Relaxed structures: SrZr0.75Sn0.25O3/LaLuO3 on LaLuO3(001)

Each layer is strained to the substrate's lattice, and an alloy is one ordered cell. In a superlattice, the layers' middles were held while the interfaces relaxed.

Bulk SrZr0.75Sn0.25O3, strained in its (001) plane, started from a⁻a⁻c⁻ tilts (SrZr0.75Sn0.25O3), relaxed in r2SCAN:
{"group": "P-1", "cell": {"a": 5.915, "b": 5.915, "c": 8.077, "alpha": 90.02, "beta": 90.05, "gamma": 90.0}, "sites": [["O", "2i", 0.0174, 0.0757, 0.7497], ["O", "2i", 0.2213, 0.7213, 0.9621], ["O", "2i", 0.2288, 0.7265, 0.5381], ["O", "2i", 0.2734, 0.2293, 0.4607], ["O", "2i", 0.2792, 0.2215, 0.0389], ["O", "2i", 0.485, 0.5746, 0.2525], ["Sn", "1h", 0.5, 0.5, 0.5], ["Sr", "2i", 0.0257, 0.4952, 0.2521], ["Sr", "2i", 0.4752, 0.9933, 0.7482], ["Zr", "1a", 0, 0, 0], ["Zr", "1b", 0, 0, 0.5], ["Zr", "1e", 0.5, 0.5, 0]]}

Bulk LaLuO3, strained in its (001) plane, started from a⁻a⁻c⁻ tilts (LaLuO3), relaxed in r2SCAN:
{"group": "Imma", "cell": {"a": 5.915, "b": 8.449, "c": 5.915}, "sites": [["La", "4e", 0, 0.25, 0.5253], ["Lu", "4a", 0, 0, 0], ["O", "4e", 0, 0.25, 0.13], ["O", "8g", 0.25, 0.0746, 0.75]]}

A superlattice of the two layers (11 La, 11 Lu, 72 O, 3 Sn, 13 Sr and 10 Zr atoms), relaxed in r2SCAN:
120
Lattice="5.915 0 0 0 5.915 0 0.0098 0.0255 49.2604" pbc="T T T"
Lu 0.042 0.004 0.033
Zr 2.899 2.981 0.018
O 4.152 1.309 0.517
O 4.643 4.176 0.533
O 0.688 0.286 2.13
La 5.835 2.7 2.068
O 2.309 3.209 2.068
La 3.012 5.68 2.067
O 4.134 1.178 3.633
O 4.755 4.125 3.646
Lu 5.906 0.007 4.193
Lu 2.972 2.966 4.189
O 1.175 1.803 4.72
O 1.799 4.761 4.699
La 2.88 0.265 6.276
O 3.67 2.668 6.274
La 0.077 3.221 6.275
O 5.201 5.626 6.281
O 1.164 1.798 7.837
O 1.793 4.755 7.837
Lu 2.958 2.958 8.367
Lu 5.915 5.915 8.367
O 4.122 1.16 8.898
O 4.751 4.117 8.898
O 0.708 0.289 10.459
La 5.844 2.694 10.459
O 2.25 3.247 10.459
La 3.029 5.652 10.459
O 4.122 1.16 12.02
O 4.751 4.117 12.02
Lu 2.958 2.958 12.551
Lu 5.915 5.915 12.551
O 1.164 1.798 13.082
O 1.793 4.755 13.082
La 2.886 0.263 14.643
O 3.665 2.668 14.643
La 0.071 3.221 14.643
O 5.207 5.626 14.643
O 1.169 1.792 16.192
O 1.786 4.752 16.197
Lu 2.953 2.958 16.737
Lu 5.914 5.92 16.736
O 4.122 1.165 17.271
O 4.739 4.129 17.29
O 0.705 0.296 18.822
O 2.241 3.245 18.818
La 3.029 5.653 18.83
La 5.83 2.704 18.857
O 4.098 1.161 20.397
O 4.714 4.123 20.44
Lu 2.912 2.947 20.909
Lu 0.004 5.921 20.903
O 1.084 1.841 21.393
O 1.687 4.674 21.434
La 0.067 3.239 22.94
Sr 2.887 0.21 22.98
O 3.57 2.802 23.049
O 5.357 5.694 23.044
O 1.251 1.701 24.636
O 1.611 4.583 24.67
Zr 5.872 0.04 25.015
Zr 2.984 2.975 25.026
O 4.237 1.294 25.402
O 4.598 4.258 25.392
O 0.466 0.11 27.041
Sr 5.88 2.824 27.083
O 2.506 3.046 27.072
Sr 2.985 5.757 27.105
O 4.304 1.36 28.766
O 4.561 4.305 28.753
Sn 2.96 2.96 29.069
Zr 0.006 5.922 29.064
O 1.361 1.62 29.388
O 1.622 4.567 29.373
Sr 2.934 0.158 31.077
O 3.402 2.877 31.067
Sr 0.043 3.113 31.078
O 5.475 5.818 31.082
O 1.314 1.661 32.793
O 1.652 4.615 32.8
Zr 2.961 2.967 33.107
Zr 5.919 5.925 33.107
O 4.27 1.319 33.413
O 4.609 4.273 33.421
O 0.452 0.115 35.128
Sr 5.88 2.822 35.139
O 2.521 3.059 35.146
Sr 2.991 5.774 35.143
O 4.301 1.366 36.837
O 4.565 4.311 36.828
Sn 2.963 2.971 37.145
Zr 5.92 5.929 37.145
O 1.361 1.632 37.463
O 1.624 4.576 37.453
Sr 2.934 0.168 39.147
O 3.405 2.884 39.144
Sr 0.046 3.121 39.151
O 5.473 5.827 39.162
O 1.316 1.67 40.867
O 1.656 4.623 40.877
Zr 2.963 2.974 41.184
Zr 5.922 5.932 41.186
O 4.272 1.327 41.488
O 4.611 4.281 41.494
O 0.454 0.125 43.203
Sr 5.884 2.83 43.206
O 2.524 3.064 43.223
Sr 2.993 5.781 43.214
O 4.303 1.38 44.919
O 4.57 4.313 44.893
Zr 5.922 0.031 45.234
Sn 2.968 2.988 45.224
O 1.363 1.652 45.541
O 1.641 4.593 45.526
Sr 2.964 0.201 47.174
O 3.416 2.876 47.244
Sr 0.026 3.162 47.173
O 5.451 5.79 47.214
O 1.198 1.911 48.991
O 1.89 4.802 48.998
